Relaxed point defects in Cs2SnMg3P4 (Ibam)

Each is one defect in a periodic cell, named by the atoms that it adds and removes. Nearby atoms may have rearranged, and its site needn't be the most stable one. Unless it was free, the lattice is the bulk crystal's, which may come from another functional.

One interstitial Sn atom (Cs12Mg18P24Sn7, charge +1, atomic moments summing to 0.5 μB), loosely relaxed in r2SCAN:
61
Lattice="0 12.3268 0 9.2472 6.1634 -7.4736 -9.2472 6.1634 -7.4736" pbc="T T T"
P -1.451 10.808 -12.629
P 1.508 13.865 -12.617
P -1.555 16.978 -12.631
P 1.63 20.009 -12.572
Mg -3.056 12.306 -11.257
Mg -3.089 9.284 -11.24
Mg 3.066 9.317 -11.161
Sn 0.012 12.348 -11.233
Mg 3.079 12.323 -11.229
Mg -3.035 15.378 -11.248
Mg 3.086 15.356 -11.173
Mg 0.026 15.477 -11.213
Sn -3.09 18.457 -11.246
Mg 0.009 18.492 -11.177
Sn 3.077 18.476 -11.173
Mg -0.005 21.53 -11.219
P -4.671 10.829 -9.857
P -1.655 19.994 -9.86
P 1.462 10.846 -9.809
P 4.667 13.796 -9.811
P -1.499 13.857 -9.847
P -4.564 16.929 -9.844
P 1.612 16.99 -9.755
P 4.608 20.026 -9.761
Sn 3.516 6.722 -7.476
Cs -4.629 7.631 -7.476
Cs 7.737 7.683 -7.476
Cs 0.579 8.34 -7.475
Cs -7.631 10.739 -7.476
Cs 4.58 10.85 -7.476
Cs -1.856 11.143 -7.476
Cs 8.015 13.611 -7.476
Cs -4.694 13.944 -7.476
Cs 1.566 13.858 -7.476
Cs 5.263 16.204 -7.476
Cs -1.485 16.948 -7.476
Cs -7.683 17.008 -7.476
P 1.61 4.661 -5.195
P 4.608 7.7 -5.19
P -4.565 4.602 -5.109
P -1.656 7.667 -5.09
P -4.671 10.83 -5.094
P 1.462 10.845 -5.143
P 4.669 13.795 -5.141
P -1.499 13.856 -5.106
Sn 3.076 6.149 -3.779
Mg 0.008 6.164 -3.774
Mg 3.067 9.317 -3.79
Mg 3.087 15.354 -3.779
Mg 0.025 3.148 -3.738
Sn -3.091 6.129 -3.705
Mg -0.005 9.202 -3.733
Mg -3.089 9.284 -3.711
Mg -3.055 12.306 -3.694
Sn 0.012 12.347 -3.719
Mg 3.08 12.323 -3.723
Mg -3.035 15.377 -3.705
P 1.629 7.682 -2.38
P -1.556 4.649 -2.321
P -1.451 10.808 -2.323
P 1.509 13.863 -2.334

P in place of one Cs atom (Cs11Mg18P25Sn6, charge +2), loosely relaxed in r2SCAN:
60
Lattice="0 12.3268 0 9.2472 6.1634 -7.4736 -9.2472 6.1634 -7.4736" pbc="T T T"
P 1.597 19.922 -13.074
P -1.559 10.858 -12.719
P 1.486 13.797 -12.679
P -1.685 16.911 -12.663
Sn 3.116 18.372 -11.406
Mg -0.086 21.555 -11.446
Sn 0.001 12.296 -11.304
Mg 3.069 12.308 -11.294
Mg 3.078 15.31 -11.31
Mg 0.009 15.41 -11.322
Mg -0.06 18.358 -11.334
Sn -3.115 18.458 -11.262
Mg -3.108 21.613 -11.307
Mg 3.171 21.679 -11.348
Mg -3.062 12.297 -11.154
Mg -3.054 15.339 -11.126
P 1.471 10.653 -9.993
P 1.59 16.996 -9.959
P -1.498 19.991 -10.001
P 4.461 19.986 -10.011
P -1.398 13.805 -9.827
P 4.601 13.807 -9.814
P -4.595 10.738 -9.732
P -4.517 17.002 -9.71
Cs 1.549 7.656 -7.475
Cs -4.845 7.837 -7.473
Cs 7.839 7.844 -7.474
Cs -1.48 10.672 -7.472
Cs 4.529 10.742 -7.475
P -7.278 12.756 -7.472
Cs 7.477 13.713 -7.473
Cs 1.556 13.83 -7.472
Cs -4.039 13.917 -7.473
Cs 4.637 17.032 -7.473
Cs -7.685 17.091 -7.473
Cs -1.471 17.137 -7.475
P -4.518 4.675 -5.238
P -4.593 10.739 -5.216
P -1.399 13.804 -5.119
P 4.601 13.808 -5.133
P 1.589 4.668 -4.989
P 1.471 10.653 -4.954
P -1.498 7.665 -4.947
P 4.46 7.657 -4.934
Mg -3.062 12.297 -3.791
Mg -3.055 15.339 -3.822
Sn -3.117 6.131 -3.686
Mg 3.07 12.31 -3.652
Mg 0.009 3.082 -3.624
Mg -0.062 6.03 -3.617
Mg -3.108 9.286 -3.639
Mg 3.173 9.355 -3.603
Sn 0.001 12.296 -3.642
Mg 3.077 15.31 -3.637
Sn 3.114 6.044 -3.54
Mg -0.084 9.226 -3.499
P -1.685 4.585 -2.286
P 1.487 13.796 -2.267
P -1.558 10.857 -2.227
P 1.595 7.592 -1.87

P in place of one Cs atom (Cs11Mg18P25Sn6, charge -2), relaxed in r2SCAN:
60
Lattice="0 12.3268 0 9.2472 6.1634 -7.4736 -9.2472 6.1634 -7.4736" pbc="T T T"
P 1.325 15.443 -13.424
P 1.679 13.413 -12.747
P -1.511 10.754 -12.645
P -1.689 17.094 -12.588
P 1.605 20.03 -12.563
Mg 3.027 15.423 -11.487
Sn 0.001 12.275 -11.255
Mg -3.067 12.361 -11.3
Mg -0.002 15.571 -11.313
Mg -3.105 9.325 -11.249
Mg 3.08 9.297 -11.182
Mg -3.108 15.423 -11.235
Mg -0.006 18.499 -11.207
Sn 3.112 18.481 -11.208
Sn -3.153 18.561 -11.201
Mg -0.016 21.512 -11.19
Mg 3.151 12.295 -11.071
P -4.659 10.876 -9.876
P -1.451 13.903 -9.931
P 4.688 13.934 -9.864
P 1.479 10.792 -9.764
P -4.647 17.014 -9.821
P 1.624 16.966 -9.784
P -1.635 20.047 -9.79
P 4.591 20.026 -9.786
Cs -7.679 16.873 -7.561
Cs 1.518 7.647 -7.515
Cs 7.856 7.843 -7.505
Cs -4.884 7.95 -7.506
Cs -1.582 10.872 -7.505
Cs 4.638 10.865 -7.472
Cs 7.984 13.645 -7.475
Cs -4.845 13.664 -7.487
Cs 1.562 13.96 -7.545
Cs -1.669 17.024 -7.501
Cs 4.761 16.99 -7.513
P 1.579 4.698 -5.168
P -1.598 7.726 -5.187
P 4.574 7.726 -5.196
P 1.487 10.845 -5.245
P -1.474 13.919 -5.175
P 4.622 13.907 -5.17
P -4.565 4.638 -5.124
P -4.532 10.93 -5.13
Sn -3.082 6.214 -3.777
Mg -0.003 6.207 -3.756
Sn 3.084 6.21 -3.782
Mg 0.011 9.237 -3.82
Mg 3.075 9.349 -3.813
Sn 0.021 12.371 -3.816
Mg 3.054 12.374 -3.795
Mg 3.059 15.414 -3.754
Mg 0.001 3.19 -3.734
Mg -3.058 9.364 -3.745
Mg -3.026 12.397 -3.709
Mg -3.082 15.397 -3.742
P -1.609 4.709 -2.364
P 1.601 7.75 -2.418
P -1.411 10.845 -2.364
P 1.473 13.861 -2.392

P in place of one Cs atom (Cs11Mg18P25Sn6, charge +1, atomic moments summing to 0.4 μB), relaxed in r2SCAN:
60
Lattice="0 12.3268 0 9.2472 6.1634 -7.4736 -9.2472 6.1634 -7.4736" pbc="T T T"
P 1.633 19.955 -13.022
P -1.539 10.856 -12.715
P 1.49 13.799 -12.651
P -1.677 16.915 -12.654
Mg -0.02 18.411 -11.397
Sn 3.125 18.393 -11.394
Mg -0.064 21.527 -11.449
Mg 3.153 21.644 -11.423
Sn 0.006 12.291 -11.279
Mg 3.085 12.297 -11.278
Mg 3.085 15.317 -11.287
Mg 0.007 15.427 -11.299
Mg -3.087 21.61 -11.3
Mg -3.056 12.304 -11.174
Sn -3.095 18.462 -11.234
Mg -3.061 15.346 -11.129
P 1.488 10.645 -9.993
P 1.592 17.011 -9.955
P -1.495 19.997 -9.98
P 4.474 20 -9.994
P -4.585 10.74 -9.753
P -1.411 13.807 -9.814
P 4.62 13.804 -9.815
P -4.509 17.007 -9.7
Cs 1.533 7.651 -7.473
Cs -4.855 7.846 -7.474
Cs 7.882 7.874 -7.474
Cs -1.487 10.675 -7.474
Cs 4.533 10.72 -7.473
P -7.577 12.658 -7.474
Cs 7.451 13.715 -7.474
Cs -4.221 13.803 -7.473
Cs 1.562 13.826 -7.473
Cs 4.661 17.049 -7.474
Cs -7.697 17.085 -7.473
Cs -1.493 17.108 -7.474
P -4.511 4.682 -5.245
P -4.585 10.74 -5.194
P -1.411 13.807 -5.132
P 4.621 13.804 -5.132
P 1.591 4.684 -4.992
P -1.495 7.669 -4.968
P 4.473 7.673 -4.953
P 1.489 10.644 -4.953
Mg -3.056 12.304 -3.773
Mg -3.061 15.346 -3.819
Sn -3.095 6.135 -3.713
Sn 0.007 12.291 -3.668
Mg 3.086 12.296 -3.668
Mg 3.085 15.318 -3.66
Mg 0.007 3.1 -3.647
Sn 3.125 6.066 -3.553
Mg -3.087 9.282 -3.648
Mg -0.021 6.084 -3.549
Mg -0.064 9.2 -3.5
Mg 3.154 9.316 -3.522
P -1.678 4.588 -2.292
P 1.491 13.799 -2.297
P -1.539 10.855 -2.232
P 1.633 7.628 -1.926

P in place of one Cs atom (Cs11Mg18P25Sn6, charge -1, atomic moments summing to 0.4 μB), relaxed in r2SCAN:
60
Lattice="0 12.3268 0 9.2472 6.1634 -7.4736 -9.2472 6.1634 -7.4736" pbc="T T T"
P 1.348 15.398 -13.408
P 1.701 13.438 -12.733
P -1.471 10.805 -12.649
P -1.714 17.107 -12.6
P 1.603 20.037 -12.581
Mg 3.119 15.404 -11.368
Mg -3.091 9.346 -11.258
Mg -3.074 12.38 -11.304
Mg -0.08 15.59 -11.313
Mg 3.085 9.283 -11.194
Sn -0.015 12.289 -11.201
Mg -3.136 15.434 -11.242
Mg -0.025 18.526 -11.234
Sn 3.106 18.493 -11.232
Sn -3.16 18.575 -11.193
Mg -0.004 21.528 -11.201
Mg 3.192 12.236 -11.071
P -4.645 10.887 -9.88
P -1.456 13.924 -9.914
P 4.683 13.899 -9.859
P 1.607 16.945 -9.861
P 1.493 10.809 -9.766
P -4.644 17.023 -9.818
P 4.579 20.014 -9.794
P -1.625 20.061 -9.804
Cs -7.657 16.874 -7.582
Cs 1.516 7.65 -7.508
Cs 7.758 7.845 -7.545
Cs -4.807 7.928 -7.528
Cs -1.578 10.875 -7.494
Cs 4.624 10.88 -7.461
Cs -4.839 13.658 -7.497
Cs 7.978 13.658 -7.495
Cs 1.552 13.949 -7.499
Cs -1.662 17.015 -7.498
Cs 4.737 16.98 -7.504
P 1.583 4.696 -5.172
P -1.596 7.723 -5.191
P 4.571 7.734 -5.202
P 1.48 10.86 -5.234
P -1.481 13.9 -5.165
P 4.631 13.92 -5.164
P -4.561 4.623 -5.142
P -4.564 10.892 -5.13
Sn -3.069 6.195 -3.801
Mg 0.005 6.204 -3.756
Sn 3.086 6.212 -3.785
Mg 0.014 9.238 -3.816
Mg 3.068 9.356 -3.815
Sn 0.014 12.369 -3.793
Mg 3.051 12.383 -3.788
Mg 3.064 3.094 -3.742
Mg 0.002 3.188 -3.738
Mg -3.041 9.347 -3.744
Mg -3.037 12.377 -3.714
Mg -3.081 15.384 -3.745
P -1.613 4.704 -2.369
P 1.604 7.75 -2.42
P -1.427 10.838 -2.354
P 1.47 13.87 -2.372

P in place of one Mg atom (Cs12Mg17P25Sn6, charge +3), relaxed in r2SCAN:
60
Lattice="0 12.3268 0 9.2472 6.1634 -7.4736 -9.2472 6.1634 -7.4736" pbc="T T T"
P 1.54 20.025 -12.678
P -1.436 10.826 -12.646
P 1.191 14.186 -12.493
P -1.341 16.761 -12.495
Mg -3.122 12.288 -11.433
Sn 3.058 18.488 -11.398
Mg -3.032 9.281 -11.202
Mg 3.034 9.288 -11.219
Sn -0.001 12.288 -11.212
Mg -3.156 15.347 -11.221
Mg 3.157 15.357 -11.204
P -0.001 15.538 -11.202
Mg 0.004 18.582 -11.216
Mg 0.001 21.532 -11.208
Mg 3.121 12.295 -10.983
Sn -3.049 18.477 -11.03
P -4.578 10.873 -9.861
P -1.195 14.18 -9.921
P 1.339 16.768 -9.926
P 1.435 10.828 -9.771
P 4.668 13.878 -9.766
P -4.551 16.93 -9.772
P 4.434 19.911 -9.848
P -1.536 20.018 -9.748
Cs 7.658 7.68 -7.595
Cs -7.681 10.827 -7.603
Cs -7.686 16.931 -7.566
Cs -4.628 7.703 -7.473
Cs 4.571 10.778 -7.466
Cs 7.759 13.839 -7.541
Cs -4.612 13.87 -7.478
Cs 4.685 16.94 -7.479
Cs 1.482 7.68 -7.405
Cs -1.557 10.781 -7.384
Cs 1.592 13.841 -7.353
Cs -1.561 16.99 -7.347
P 4.583 7.706 -5.185
P -4.694 10.771 -5.183
P 1.631 4.63 -5.135
P -4.671 4.715 -5.085
P -1.608 7.673 -5.125
P 1.49 10.813 -5.142
P 4.819 13.746 -5.104
P -1.514 13.844 -5.125
Sn 3.087 6.174 -3.756
Mg 3.056 9.293 -3.754
Mg 0.003 3.125 -3.733
Sn -3.087 6.178 -3.719
Mg 0.001 6.151 -3.733
Mg 0.001 9.192 -3.738
Mg -3.053 9.298 -3.722
Mg -3.092 12.311 -3.74
Sn 0.003 12.329 -3.736
Mg 3.1 12.306 -3.739
Mg -3.124 15.357 -3.741
Mg 3.127 15.35 -3.73
P -1.632 4.634 -2.333
P 1.613 7.674 -2.346
P -1.489 10.816 -2.334
P 1.523 13.836 -2.345

P in place of one Mg atom (Cs12Mg17P25Sn6, charge +1), loosely relaxed in r2SCAN:
60
Lattice="0 12.3268 0 9.2472 6.1634 -7.4736 -9.2472 6.1634 -7.4736" pbc="T T T"
P 1.75 13.595 -12.797
P -1.446 10.862 -12.611
P 1.536 20.003 -12.613
P -1.59 17.039 -12.518
P -0.154 15.706 -11.436
Mg -3.021 12.417 -11.332
Sn 0.174 12.366 -11.326
Mg 3.038 15.203 -11.311
Sn 3.002 18.398 -11.316
Mg 3.068 9.23 -11.178
Mg -0.006 9.26 -11.171
Mg -3.059 9.379 -11.203
Mg 3.174 12.208 -11.221
Mg -3.188 15.469 -11.193
Mg -0.07 18.627 -11.153
Sn -3.146 18.593 -11.078
P -1.193 14.243 -10.078
P 1.305 16.747 -9.985
P 1.489 10.813 -9.779
P -4.586 10.938 -9.82
P 4.673 13.807 -9.793
P -4.62 17.017 -9.752
P 4.446 19.843 -9.798
P -1.602 20.089 -9.73
Cs -7.725 10.732 -7.45
Cs 4.577 10.812 -7.484
Cs 1.593 13.833 -7.471
Cs 7.756 13.849 -7.491
Cs -7.673 16.929 -7.516
Cs -4.644 7.63 -7.448
Cs 1.493 7.711 -7.414
Cs 7.805 7.693 -7.433
Cs -1.572 10.763 -7.412
Cs -4.667 13.862 -7.418
Cs 4.722 16.947 -7.448
Cs -1.548 16.973 -7.416
P -4.712 10.738 -5.158
P -4.495 4.518 -5.087
P 1.625 4.675 -5.128
P -1.597 7.642 -5.105
P 4.581 7.758 -5.142
P 1.469 10.818 -5.133
P -1.514 13.814 -5.118
P 4.692 13.895 -5.106
Mg 3.05 12.364 -3.751
Mg 0.005 3.128 -3.747
Mg 3.102 3.081 -3.705
Sn -3.06 6.106 -3.697
Mg 0.017 6.15 -3.697
Sn 3.105 6.214 -3.737
Mg -3.101 9.245 -3.707
Mg -0.017 9.184 -3.722
Mg 3.04 9.338 -3.715
Mg -3.123 12.262 -3.74
Sn -0.018 12.323 -3.717
Mg -3.073 15.279 -3.661
P -1.576 4.602 -2.282
P 1.607 7.69 -2.316
P -1.505 10.795 -2.325
P 1.487 13.86 -2.339

Cs in place of one P atom (Cs13Mg18P23Sn6, charge +2), loosely relaxed in r2SCAN:
60
Lattice="0 12.3268 0 9.2472 6.1634 -7.4736 -9.2472 6.1634 -7.4736" pbc="T T T"
P -1.376 10.936 -12.58
P -1.533 16.852 -12.577
P 1.59 20.04 -12.644
Mg -3.052 9.317 -11.258
Mg 0.001 18.507 -11.3
Sn 3.043 18.502 -11.268
Mg 0.004 9.261 -11.213
Mg -3.022 12.323 -11.157
Sn -3.067 18.447 -11.233
Mg 3.017 9.284 -11.143
Sn 0.134 12.46 -11.084
Mg -3.111 15.306 -11.139
Mg -0.18 15.527 -10.823
Mg 3.254 15.512 -10.784
Mg 3.107 12.175 -10.747
P -1.54 19.99 -9.908
P -4.66 10.797 -9.792
P -4.564 16.972 -9.799
P 4.525 19.962 -9.844
P 4.7 13.825 -9.685
P 1.567 17.001 -9.748
P 1.428 10.706 -9.615
P -1.558 13.818 -9.628
Cs -4.051 7.643 -7.675
Cs -7.816 11.335 -7.667
Cs 7.333 7.63 -7.58
Cs -7.738 16.616 -7.608
Cs -1.516 10.87 -7.468
Cs -4.549 13.839 -7.462
Cs 1.493 7.669 -7.44
Cs 4.584 10.761 -7.352
Cs 7.589 13.88 -7.426
Cs -1.49 16.888 -7.369
Cs 1.546 13.82 -7.327
Cs 4.611 16.976 -7.339
Cs -7.346 7.934 -6.512
P 1.592 4.611 -5.101
P -4.741 4.772 -5.071
P -1.603 7.662 -5.15
P 4.589 7.661 -5.116
P -4.793 10.687 -5.131
P 1.47 10.837 -5.122
P -1.529 13.842 -5.112
P 4.677 13.826 -5.108
Mg -0.007 6.153 -3.756
Mg -0.007 9.196 -3.772
Mg -3.055 9.275 -3.765
Mg 3.086 9.3 -3.766
Mg -3.124 12.293 -3.761
Mg -0.037 3.129 -3.7
Sn 3.104 6.141 -3.742
Sn -3.099 6.176 -3.749
Sn -0.041 12.313 -3.719
Mg 3.071 12.321 -3.69
Mg 3.08 15.344 -3.669
Mg -3.151 15.369 -3.745
P 1.594 7.697 -2.398
P -1.654 4.66 -2.34
P -1.535 10.783 -2.35
P 1.439 13.826 -2.305

Cs in place of one P atom (Cs13Mg18P23Sn6, charge +4), loosely relaxed in r2SCAN:
60
Lattice="0 12.3268 0 9.2472 6.1634 -7.4736 -9.2472 6.1634 -7.4736" pbc="T T T"
P 1.597 20.01 -12.741
P -1.357 10.931 -12.582
P -1.524 16.864 -12.589
Mg -3.143 12.354 -11.288
Mg -3.161 15.343 -11.276
Mg 0.023 18.515 -11.335
Sn 3.058 18.512 -11.315
Mg 0.034 21.456 -11.308
Mg 3.058 21.58 -11.316
Mg -3.077 9.286 -11.192
Sn -3.053 18.463 -11.219
Sn -0.192 12.093 -10.761
Mg 3.337 15.569 -10.776
Mg -0.232 15.691 -10.762
Mg 3.275 12.124 -10.669
P -1.509 20 -9.891
P 4.484 20.01 -9.887
P -4.626 10.854 -9.828
P -4.52 16.949 -9.808
P 1.599 17.009 -9.768
P 1.485 10.701 -9.667
P -1.52 13.841 -9.706
P 4.722 13.85 -9.669
Cs -4.207 7.696 -7.668
Cs 7.256 7.712 -7.691
Cs -7.719 11.174 -7.692
Cs -7.656 16.578 -7.704
Cs -4.526 13.824 -7.473
Cs 7.639 13.818 -7.468
Cs 1.507 7.639 -7.425
Cs 4.612 16.951 -7.356
Cs -1.568 10.804 -7.286
Cs 4.609 10.814 -7.303
Cs 1.562 13.864 -7.267
Cs -1.522 16.969 -7.319
Cs -7.66 7.716 -6.286
P -1.591 7.696 -5.162
P 4.553 7.678 -5.196
P 1.589 4.607 -5.109
P -4.741 4.825 -5.099
P -4.759 10.701 -5.142
P 1.477 10.871 -5.095
P 4.7 13.837 -5.093
P -1.508 13.852 -5.088
Sn -3.059 6.21 -3.765
Mg -0.001 6.164 -3.761
Sn 3.078 6.156 -3.779
Mg 0.007 9.215 -3.751
Mg -3.014 9.303 -3.755
Mg 3.075 9.309 -3.777
Mg -3.133 15.394 -3.758
Mg 3.086 3.034 -3.668
Mg -0.023 3.141 -3.677
Mg -3.11 12.317 -3.744
Sn -0.018 12.343 -3.664
Mg 3.089 12.334 -3.659
P 1.609 7.687 -2.402
P -1.658 4.68 -2.347
P -1.524 10.808 -2.31
P 1.477 13.858 -2.239

Cs in place of one P atom (Cs13Mg18P23Sn6, charge +3, atomic moments summing to 0.4 μB), loosely relaxed in r2SCAN:
60
Lattice="0 12.3268 0 9.2472 6.1634 -7.4736 -9.2472 6.1634 -7.4736" pbc="T T T"
P 1.588 20.031 -12.684
P -1.376 10.926 -12.579
P -1.531 16.856 -12.581
Mg 0.008 18.511 -11.314
Sn 3.048 18.511 -11.292
Mg -3.069 9.3 -11.226
Mg 3.034 9.269 -11.211
Mg -3.078 12.333 -11.209
Mg -3.136 15.322 -11.199
Sn -3.063 18.454 -11.228
Mg 0.013 21.529 -11.249
Sn 0.006 12.306 -10.971
Mg -0.206 15.601 -10.796
Mg 3.307 15.553 -10.766
Mg 3.175 12.152 -10.705
P -1.527 19.994 -9.898
P 4.508 19.979 -9.859
P -4.647 10.821 -9.804
P -4.546 16.962 -9.803
P 1.58 17.003 -9.759
P -1.543 13.824 -9.667
P 4.708 13.835 -9.677
P 1.447 10.699 -9.632
Cs -4.093 7.659 -7.677
Cs -7.788 11.259 -7.675
Cs -7.713 16.602 -7.655
Cs 7.311 7.661 -7.633
Cs -4.552 13.836 -7.462
Cs 1.502 7.653 -7.424
Cs -1.54 10.842 -7.396
Cs 7.605 13.86 -7.444
Cs 4.603 10.777 -7.329
Cs 1.559 13.839 -7.295
Cs -1.498 16.924 -7.34
Cs 4.615 16.973 -7.339
Cs -7.439 7.864 -6.404
P -1.597 7.675 -5.159
P 1.59 4.608 -5.105
P -4.747 4.796 -5.079
P 4.575 7.665 -5.147
P -4.781 10.695 -5.138
P 1.474 10.852 -5.118
P -1.522 13.846 -5.108
P 4.686 13.83 -5.102
Sn 3.091 6.147 -3.757
Sn -3.083 6.19 -3.758
Mg -0.006 6.158 -3.759
Mg -0.001 9.205 -3.768
Mg -3.034 9.286 -3.768
Mg 3.081 9.306 -3.774
Mg -3.118 12.301 -3.756
Mg -3.145 15.377 -3.751
Mg -0.034 3.133 -3.693
Sn -0.031 12.325 -3.701
Mg 3.077 12.326 -3.678
Mg 3.08 15.35 -3.67
P 1.599 7.695 -2.403
P -1.658 4.669 -2.345
P -1.53 10.793 -2.337
P 1.453 13.84 -2.279

Mg in place of one P atom (Cs12Mg19P23Sn6, charge +1), relaxed in r2SCAN:
60
Lattice="0 12.3268 0 9.2472 6.1634 -7.4736 -9.2472 6.1634 -7.4736" pbc="T T T"
Mg 1.546 13.918 -13.676
P -1.633 10.619 -12.715
P -1.614 16.973 -12.664
P 1.603 20.031 -12.639
Sn 0.067 12.22 -11.658
Mg 3.134 15.465 -11.499
Mg -3.032 12.253 -11.278
Mg 0.017 18.497 -11.273
Sn 3.12 18.523 -11.279
Mg -3.122 9.243 -11.174
Mg 3.034 9.298 -11.186
Mg -3.048 15.297 -11.244
Mg -0.01 15.545 -11.239
Sn -3.086 18.438 -11.176
Mg -0.059 21.499 -11.241
Mg 3.089 12.241 -11.064
P -1.315 13.766 -10.049
P 1.411 10.811 -9.859
P 4.576 13.939 -9.934
P 1.656 16.941 -9.914
P -1.552 19.951 -9.817
P 4.536 20.021 -9.803
P -4.615 10.853 -9.731
P -4.497 16.888 -9.738
Cs 7.287 7.647 -7.502
Cs -4.244 7.707 -7.539
Cs 1.506 7.659 -7.475
Cs -1.459 10.931 -7.505
Cs -7.671 11.208 -7.548
Cs -4.484 13.893 -7.478
Cs -7.749 16.585 -7.521
Cs 4.494 10.853 -7.392
Cs 7.544 13.83 -7.448
Cs 1.545 13.858 -7.42
Cs -1.441 16.92 -7.437
Cs 4.535 16.878 -7.445
P -4.555 10.951 -5.239
P -4.617 4.704 -5.137
P 4.541 7.648 -5.137
P -1.555 7.701 -5.13
P 1.583 4.545 -4.957
P 1.486 10.911 -4.967
P 4.545 13.794 -4.961
P -1.385 13.906 -4.953
Sn -3.103 6.222 -3.762
Mg -3.067 9.367 -3.808
Mg -3.115 3.091 -3.68
Sn 3.107 6.139 -3.693
Mg -0.01 6.175 -3.686
Mg -0.001 9.217 -3.695
Mg 3.109 9.289 -3.71
Mg -3.058 12.377 -3.692
Mg 3.072 3.016 -3.462
Mg -0.021 3.168 -3.46
Sn -0.001 12.348 -3.496
Mg 3.079 12.298 -3.46
P -1.692 4.74 -2.252
P 1.612 7.693 -2.339
P -1.542 10.784 -2.255
P 1.462 13.839 -1.869

Mg in place of one P atom (Cs12Mg19P23Sn6, charge +3), relaxed in r2SCAN:
60
Lattice="0 12.3268 0 9.2472 6.1634 -7.4736 -9.2472 6.1634 -7.4736" pbc="T T T"
P -1.495 10.819 -12.734
P -1.623 16.974 -12.672
P 1.599 20.028 -12.701
Sn 0.009 12.331 -11.406
Mg -3.077 12.328 -11.286
Mg -3.115 15.347 -11.26
Mg 0.001 18.53 -11.33
Sn 3.08 18.513 -11.327
Mg -0.006 21.537 -11.314
Mg 3.063 21.619 -11.283
Mg -3.079 9.309 -11.173
Mg 3.222 15.474 -11.212
Mg -0.129 15.593 -11.158
Sn -3.073 18.472 -11.167
Mg 3.182 12.237 -11.105
P 1.451 10.877 -9.921
P -1.396 13.826 -9.939
P 4.633 13.871 -9.879
P 1.605 16.925 -9.94
P -1.511 20.02 -9.868
P 4.481 20.001 -9.853
P -4.577 10.886 -9.74
P -4.486 16.92 -9.726
Cs -4.173 7.708 -7.557
Cs 7.163 7.723 -7.559
Cs -7.706 11.166 -7.555
Cs -7.693 16.486 -7.581
Cs 1.503 7.613 -7.457
Cs 7.55 13.83 -7.457
Cs -4.479 13.854 -7.474
Cs -1.444 10.909 -7.444
Cs 4.486 10.892 -7.386
Cs -1.447 16.911 -7.404
Cs 4.537 16.89 -7.418
Cs 1.562 13.871 -7.345
Mg -7.84 7.492 -6.639
P -4.589 4.698 -5.188
P -4.646 10.831 -5.23
P -1.529 7.682 -5.136
P 4.515 7.674 -5.144
P 4.587 13.842 -4.951
P 1.595 4.524 -4.941
P 1.49 10.925 -4.928
P -1.388 13.861 -4.923
Sn -3.059 6.187 -3.785
Mg -3.039 9.312 -3.802
Mg -3.113 3.061 -3.69
Sn 3.102 6.147 -3.691
Mg 0.003 6.154 -3.677
Mg 0.003 9.191 -3.678
Mg 3.095 9.295 -3.684
Mg -3.091 12.326 -3.686
Mg -0.028 3.159 -3.465
Sn -0.027 12.307 -3.461
Mg 3.102 12.312 -3.463
Mg 3.113 3.046 -3.449
P -1.694 4.71 -2.251
P 1.612 7.669 -2.316
P -1.568 10.756 -2.233
P 1.476 13.836 -1.838

Mg in place of one P atom (Cs12Mg19P23Sn6, charge -1, atomic moments summing to 0.5 μB), relaxed in r2SCAN:
60
Lattice="0 12.3268 0 9.2472 6.1634 -7.4736 -9.2472 6.1634 -7.4736" pbc="T T T"
Mg 1.559 13.95 -13.239
P -1.619 10.675 -12.655
P -1.576 16.945 -12.594
P 1.603 20.025 -12.6
Sn 0.045 12.354 -11.496
Mg 3.051 9.333 -11.164
Mg -3.042 12.272 -11.211
Mg -3.048 15.315 -11.176
Mg 3.112 15.403 -11.247
Sn -3.096 18.458 -11.229
Mg 0.007 18.489 -11.209
Sn 3.098 18.513 -11.207
Mg -0.047 21.547 -11.21
Mg -3.134 21.575 -11.229
Mg 3.06 12.359 -11.118
Mg 0.027 15.46 -11.146
P -4.693 10.799 -9.791
P 1.446 10.808 -9.806
P -1.467 13.794 -9.828
P 4.721 13.892 -9.764
P -4.573 16.945 -9.798
P 1.627 17.028 -9.757
P -1.603 19.979 -9.821
P 4.577 20.023 -9.798
Cs 7.475 7.639 -7.516
Cs -4.421 7.674 -7.544
Cs 1.521 7.705 -7.479
Cs 4.576 10.829 -7.454
Cs -1.513 10.864 -7.543
Cs -7.703 11.057 -7.534
Cs 1.531 13.818 -7.527
Cs -4.54 13.857 -7.468
Cs -7.712 16.767 -7.521
Cs -1.493 16.947 -7.481
Cs 7.663 13.836 -7.415
Cs 4.614 16.917 -7.449
P -4.624 10.882 -5.152
P 1.577 4.628 -5.107
P -4.581 4.673 -5.111
P -1.592 7.685 -5.141
P 4.574 7.661 -5.135
P 1.483 10.819 -5.134
P 4.593 13.806 -5.113
P -1.468 13.877 -5.121
Mg -0.001 9.203 -3.756
Mg 3.101 9.292 -3.755
Mg -0.012 3.14 -3.676
Sn 3.093 6.148 -3.743
Sn -3.096 6.191 -3.721
Mg -0.01 6.168 -3.735
Mg -3.072 9.329 -3.75
Sn 0.005 12.341 -3.722
Mg 3.063 12.311 -3.675
Mg -3.068 12.357 -3.733
Mg 3.047 15.335 -3.687
Mg -3.095 15.386 -3.727
P 1.602 7.69 -2.365
P -1.612 4.675 -2.308
P -1.481 10.813 -2.341
P 1.459 13.83 -2.258
